Relaxed structures: TiAl3

In TiAl3, every Al atom was replaced by Cu or Ga. Each began in the structure of TiAl3, and the atoms and the lattice relaxed within its symmetry.

TiAl3 (Pm-3m), relaxed in LDA (Quantum ESPRESSO):
{"group": "Pm-3m", "cell": {"a": 3.909}, "sites": [["Al", "3c", 0, 0.5, 0.5], ["Ti", "1a", 0, 0, 0]]}

TiAl3 (Pm-3m), relaxed in SCAN (VASP):
{"group": "Pm-3m", "cell": {"a": 3.95}, "sites": [["Al", "3c", 0, 0.5, 0.5], ["Ti", "1a", 0, 0, 0]]}

TiAl3 (Pm-3m), relaxed in HSE06 (our DFT code):
{"group": "Pm-3m", "cell": {"a": 3.957}, "sites": [["Al", "3c", 0, 0.5, 0.5], ["Ti", "1a", 0, 0, 0]]}

TiAl3 (Pm-3m), relaxed in HSE03 (our DFT code):
{"group": "Pm-3m", "cell": {"a": 3.96}, "sites": [["Al", "3c", 0, 0.5, 0.5], ["Ti", "1a", 0, 0, 0]]}

TiAl3 (Pm-3m), relaxed in optB88-vdW (SIESTA):
{"group": "Pm-3m", "cell": {"a": 4.002}, "sites": [["Al", "3c", 0, 0.5, 0.5], ["Ti", "1a", 0, 0, 0]]}

TiCu3 (Pm-3m), spin-polarized, relaxed in LDA (Quantum ESPRESSO) (doubtful):
{"group": "Pm-3m", "cell": {"a": 3.669}, "sites": [["Cu", "3c", 0, 0.5, 0.5], ["Ti", "1a", 0, 0, 0]]}

TiCu3 (Pm-3m), spin-polarized, relaxed in HSE03 (our DFT code) (doubtful):
{"group": "Pm-3m", "cell": {"a": 3.793}, "sites": [["Cu", "3c", 0, 0.5, 0.5], ["Ti", "1a", 0, 0, 0]]}

TiCu3 (Pm-3m), spin-polarized, relaxed in optB88-vdW (SIESTA):
{"group": "Pm-3m", "cell": {"a": 3.76}, "sites": [["Cu", "3c", 0, 0.5, 0.5], ["Ti", "1a", 0, 0, 0]]}

TiGa3 (Pm-3m), relaxed in r2SCAN (our DFT code):
{"group": "Pm-3m", "cell": {"a": 3.951}, "sites": [["Ga", "3c", 0, 0.5, 0.5], ["Ti", "1a", 0, 0, 0]]}

TiGa3 (Pm-3m), relaxed in PBEsol (VASP):
{"group": "Pm-3m", "cell": {"a": 3.934}, "sites": [["Ga", "3c", 0, 0.5, 0.5], ["Ti", "1a", 0, 0, 0]]}

TiGa3 (Pm-3m), relaxed in SCAN (VASP):
{"group": "Pm-3m", "cell": {"a": 3.933}, "sites": [["Ga", "3c", 0, 0.5, 0.5], ["Ti", "1a", 0, 0, 0]]}

TiGa3 (Pm-3m), relaxed in HSE06 (our DFT code):
{"group": "Pm-3m", "cell": {"a": 3.965}, "sites": [["Ga", "3c", 0, 0.5, 0.5], ["Ti", "1a", 0, 0, 0]]}

TiGa3 (Pm-3m), relaxed in HSE03 (our DFT code):
{"group": "Pm-3m", "cell": {"a": 3.971}, "sites": [["Ga", "3c", 0, 0.5, 0.5], ["Ti", "1a", 0, 0, 0]]}

TiGa3 (Pm-3m), held on the lattice of TiAl3, relaxed in r2SCAN (our DFT code):
{"group": "Pm-3m", "cell": {"a": 3.956}, "sites": [["Ga", "3c", 0, 0.5, 0.5], ["Ti", "1a", 0, 0, 0]]}

TiGa3 (Pm-3m), held on the lattice of TiAl3, relaxed in PBEsol (VASP):
{"group": "Pm-3m", "cell": {"a": 3.95}, "sites": [["Ga", "3c", 0, 0.5, 0.5], ["Ti", "1a", 0, 0, 0]]}

TiGa3 (Pm-3m), held on the lattice of TiAl3, relaxed in SCAN (VASP):
{"group": "Pm-3m", "cell": {"a": 3.95}, "sites": [["Ga", "3c", 0, 0.5, 0.5], ["Ti", "1a", 0, 0, 0]]}

TiGa3 (Pm-3m), held on the lattice of TiAl3, relaxed in HSE06 (our DFT code):
{"group": "Pm-3m", "cell": {"a": 3.957}, "sites": [["Ga", "3c", 0, 0.5, 0.5], ["Ti", "1a", 0, 0, 0]]}

TiGa3 (Pm-3m), held on the lattice of TiAl3, relaxed in HSE03 (our DFT code):
{"group": "Pm-3m", "cell": {"a": 3.96}, "sites": [["Ga", "3c", 0, 0.5, 0.5], ["Ti", "1a", 0, 0, 0]]}
